Relaxed structures: P63mc ZnO(10-10) on P3121 Se(10-10)

4 cells of ZnO(10-10) on 3 of Se(10-10), with [0001] along [0001]; the film is strained by +0.1% and −3.3% in the plane and +1.7% along its normal. The learned potential PET-MAD placed the film on the substrate, for up to three pairs of terminations. DFT then relaxed up to 6 Å on each side of the interface, with the rest of the substrate held and the rest of the film rigid, and the same atoms of each slab alone.

The interface (64 O, 54 Se and 64 Zn atoms), relaxed in r2SCAN+rVV10:
182
Lattice="0 5.0312 0 -12.9359 0 0 0 0 57.6" pbc="T T F"
Se -10.334 4.926 6.967
Se -6.022 4.926 6.967
Se -1.71 4.926 6.967
Se -11.751 1.598 7.747
Se -7.439 1.598 7.747
Se -3.127 1.598 7.747
Se -10.316 3.26 8.662
Se -6.005 3.26 8.662
Se -1.692 3.26 8.662
Se -12.48 5.018 10.847
Se -8.168 5.018 10.847
Se -3.856 5.018 10.847
Se -9.606 1.677 11.692
Se -5.294 1.677 11.692
Se -0.982 1.677 11.692
Se -12.445 3.354 12.542
Se -8.133 3.354 12.542
Se -3.821 3.354 12.542
Se -10.289 0 14.575
Se -5.977 0 14.575
Se -1.665 0 14.575
Se -11.762 1.677 15.426
Se -7.45 1.677 15.426
Se -3.138 1.677 15.426
Se -10.289 3.354 16.277
Se -5.977 3.354 16.277
Se -1.665 3.354 16.277
Se -12.445 0 18.309
Se -8.133 0 18.309
Se -3.821 0 18.309
Se -9.606 1.677 19.16
Se -5.294 1.677 19.16
Se -0.982 1.677 19.16
Se -12.445 3.354 20.011
Se -8.133 3.354 20.011
Se -3.821 3.354 20.011
Se -10.289 0 22.044
Se -5.977 0 22.044
Se -1.665 0 22.044
Se -11.746 1.671 22.938
Se -7.471 1.674 22.869
Se -3.113 1.674 22.938
Se -6.02 3.354 23.743
Se -1.634 3.358 23.749
Se -10.288 3.363 23.755
Se -8.122 0.113 25.855
Se -3.866 4.913 25.904
Se -12.514 0.031 26.043
Se -1.185 1.646 26.609
Se -5.342 1.537 26.675
Se -9.393 1.75 26.944
Se -7.753 3.414 27.522
Se -3.859 3.218 27.642
Se -12.834 3.361 27.721
O -7.385 1.53 29.692
O -4.128 1.509 29.71
O -10.631 1.513 29.802
O -0.888 1.492 29.773
Zn -0.921 4.641 29.8
Zn -7.43 4.687 29.839
Zn -4.182 4.655 29.797
Zn -10.639 4.712 30.105
Zn -8.986 2.039 30.639
Zn -5.762 2.044 30.593
Zn -2.515 2.03 30.628
Zn -12.243 2.03 30.705
O -8.995 4.005 30.747
O -5.8 4.024 30.655
O -2.548 4.014 30.65
O -12.273 4.001 30.767
O -5.765 1.508 32.527
O -12.242 1.496 32.621
O -8.988 1.502 32.574
O -2.549 1.501 32.554
Zn -8.984 4.573 32.642
Zn -5.764 4.572 32.56
Zn -2.554 4.567 32.553
Zn -12.269 4.57 32.655
Zn -10.606 2.037 33.525
Zn -7.363 2.035 33.518
Zn -4.161 2.039 33.516
Zn -0.947 2.035 33.527
O -10.62 4.011 33.544
O -7.359 4.009 33.543
O -4.16 4.015 33.527
O -0.962 4.007 33.545
O -10.623 1.5 35.412
O -7.389 1.5 35.412
O -4.155 1.5 35.412
O -0.921 1.5 35.412
Zn -10.623 4.563 35.416
Zn -7.389 4.563 35.416
Zn -4.155 4.563 35.416
Zn -0.921 4.563 35.416
Zn -12.24 2.047 36.378
Zn -9.006 2.047 36.378
Zn -5.772 2.047 36.378
Zn -2.538 2.047 36.378
O -12.24 4.016 36.382
O -9.006 4.016 36.382
O -5.772 4.016 36.382
O -2.538 4.016 36.382
O -12.24 1.5 38.26
O -9.006 1.5 38.26
O -5.772 1.5 38.26
O -2.538 1.5 38.26
Zn -12.24 4.563 38.264
Zn -9.006 4.563 38.264
Zn -5.772 4.563 38.264
Zn -2.538 4.563 38.264
Zn -10.623 2.047 39.225
Zn -7.389 2.047 39.225
Zn -4.155 2.047 39.225
Zn -0.921 2.047 39.225
O -10.623 4.016 39.23
O -7.389 4.016 39.23
O -4.155 4.016 39.23
O -0.921 4.016 39.23
O -10.623 1.5 41.107
O -7.389 1.5 41.107
O -4.155 1.5 41.107
O -0.921 1.5 41.107
Zn -10.623 4.563 41.112
Zn -7.389 4.563 41.112
Zn -4.155 4.563 41.112
Zn -0.921 4.563 41.112
Zn -12.24 2.047 42.073
Zn -9.006 2.047 42.073
Zn -5.772 2.047 42.073
Zn -2.538 2.047 42.073
O -12.24 4.016 42.078
O -9.006 4.016 42.078
O -5.772 4.016 42.078
O -2.538 4.016 42.078
O -12.24 1.5 43.955
O -9.006 1.5 43.955
O -5.772 1.5 43.955
O -2.538 1.5 43.955
Zn -12.24 4.563 43.96
Zn -9.006 4.563 43.96
Zn -5.772 4.563 43.96
Zn -2.538 4.563 43.96
Zn -10.623 2.047 44.921
Zn -7.389 2.047 44.921
Zn -4.155 2.047 44.921
Zn -0.921 2.047 44.921
O -10.623 4.016 44.925
O -7.389 4.016 44.925
O -4.155 4.016 44.925
O -0.921 4.016 44.925
O -10.625 1.485 46.79
O -7.391 1.485 46.79
O -4.157 1.485 46.79
O -0.923 1.485 46.79
Zn -10.623 4.541 46.825
Zn -7.389 4.541 46.825
Zn -4.155 4.541 46.825
Zn -0.922 4.541 46.825
Zn -12.242 2.054 47.707
Zn -9.008 2.054 47.707
Zn -5.774 2.054 47.707
Zn -2.54 2.054 47.707
O -12.241 4.013 47.783
O -9.007 4.013 47.783
O -5.773 4.013 47.783
O -2.539 4.013 47.783
O -12.246 1.483 49.613
O -9.012 1.483 49.613
O -5.778 1.483 49.613
O -2.544 1.483 49.613
Zn -12.241 4.559 49.745
Zn -9.007 4.559 49.745
Zn -5.773 4.559 49.745
Zn -2.539 4.559 49.745
Zn -10.63 2.221 50.288
Zn -7.396 2.221 50.288
Zn -4.162 2.221 50.288
Zn -0.928 2.221 50.288
O -10.625 4.037 50.607
O -7.391 4.037 50.607
O -4.157 4.037 50.607
O -0.923 4.037 50.607

The strained slab of P63mc ZnO(10-10) alone (64 O and 64 Zn atoms), relaxed in r2SCAN+rVV10:
128
Lattice="0 5.0312 0 -12.9359 0 0 0 0 34.56" pbc="T T F"
O -10.63 1.509 6.844
O -7.396 1.509 6.843
O -4.162 1.509 6.843
O -0.929 1.509 6.844
Zn -10.63 4.724 7.16
Zn -7.396 4.724 7.16
Zn -4.162 4.724 7.16
Zn -0.928 4.724 7.16
Zn -12.247 2.03 7.705
Zn -9.012 2.03 7.706
Zn -5.779 2.029 7.705
Zn -2.545 2.03 7.705
O -12.246 3.985 7.833
O -9.013 3.985 7.833
O -5.778 3.985 7.833
O -2.545 3.985 7.833
O -12.245 1.48 9.664
O -9.011 1.48 9.664
O -5.777 1.48 9.664
O -2.543 1.48 9.664
Zn -12.246 4.552 9.74
Zn -9.012 4.552 9.74
Zn -5.778 4.552 9.74
Zn -2.544 4.552 9.74
Zn -10.628 2.007 10.623
Zn -7.394 2.007 10.623
Zn -4.16 2.006 10.623
Zn -0.926 2.006 10.623
O -10.629 3.983 10.657
O -7.395 3.983 10.657
O -4.161 3.983 10.657
O -0.927 3.983 10.657
O -10.628 1.478 12.521
O -7.394 1.478 12.521
O -4.16 1.478 12.521
O -0.926 1.478 12.521
Zn -10.628 4.541 12.526
Zn -7.394 4.541 12.526
Zn -4.16 4.541 12.526
Zn -0.926 4.541 12.526
Zn -12.245 2.026 13.487
Zn -9.011 2.026 13.487
Zn -5.777 2.026 13.487
Zn -2.543 2.026 13.487
O -12.245 3.994 13.491
O -9.011 3.994 13.491
O -5.777 3.994 13.491
O -2.543 3.994 13.491
O -12.245 1.478 15.369
O -9.011 1.478 15.369
O -5.777 1.478 15.369
O -2.543 1.478 15.369
Zn -12.245 4.541 15.373
Zn -9.011 4.541 15.373
Zn -5.777 4.541 15.373
Zn -2.543 4.541 15.373
Zn -10.628 2.026 16.335
Zn -7.394 2.026 16.335
Zn -4.16 2.026 16.335
Zn -0.927 2.026 16.335
O -10.628 3.994 16.339
O -7.394 3.994 16.339
O -4.16 3.994 16.339
O -0.926 3.994 16.339
O -10.628 1.478 18.217
O -7.394 1.478 18.217
O -4.16 1.478 18.217
O -0.926 1.478 18.217
Zn -10.628 4.541 18.221
Zn -7.394 4.541 18.221
Zn -4.16 4.541 18.221
Zn -0.926 4.541 18.221
Zn -12.245 2.026 19.183
Zn -9.011 2.026 19.183
Zn -5.777 2.026 19.183
Zn -2.543 2.026 19.183
O -12.245 3.994 19.187
O -9.011 3.994 19.187
O -5.777 3.994 19.187
O -2.543 3.994 19.187
O -12.245 1.478 21.065
O -9.011 1.478 21.065
O -5.777 1.478 21.065
O -2.543 1.478 21.065
Zn -12.245 4.541 21.069
Zn -9.011 4.541 21.069
Zn -5.777 4.541 21.069
Zn -2.543 4.541 21.069
Zn -10.628 2.026 22.031
Zn -7.394 2.026 22.031
Zn -4.16 2.026 22.031
Zn -0.926 2.026 22.031
O -10.628 3.994 22.035
O -7.394 3.994 22.035
O -4.16 3.994 22.035
O -0.926 3.994 22.035
O -10.63 1.464 23.899
O -7.396 1.464 23.899
O -4.162 1.464 23.899
O -0.928 1.464 23.899
Zn -10.629 4.519 23.935
Zn -7.395 4.519 23.935
Zn -4.161 4.519 23.935
Zn -0.927 4.519 23.935
Zn -12.247 2.033 24.817
Zn -9.013 2.033 24.817
Zn -5.78 2.033 24.817
Zn -2.546 2.033 24.817
O -12.246 3.991 24.892
O -9.012 3.991 24.892
O -5.778 3.991 24.892
O -2.544 3.991 24.892
O -12.252 1.461 26.723
O -9.018 1.461 26.723
O -5.784 1.461 26.723
O -2.55 1.461 26.723
Zn -12.247 4.538 26.854
Zn -9.013 4.538 26.854
Zn -5.779 4.538 26.854
Zn -2.545 4.538 26.854
Zn -10.635 2.2 27.397
Zn -7.401 2.2 27.397
Zn -4.167 2.2 27.397
Zn -0.933 2.2 27.397
O -10.63 4.016 27.717
O -7.396 4.016 27.717
O -4.163 4.016 27.717
O -0.929 4.016 27.717
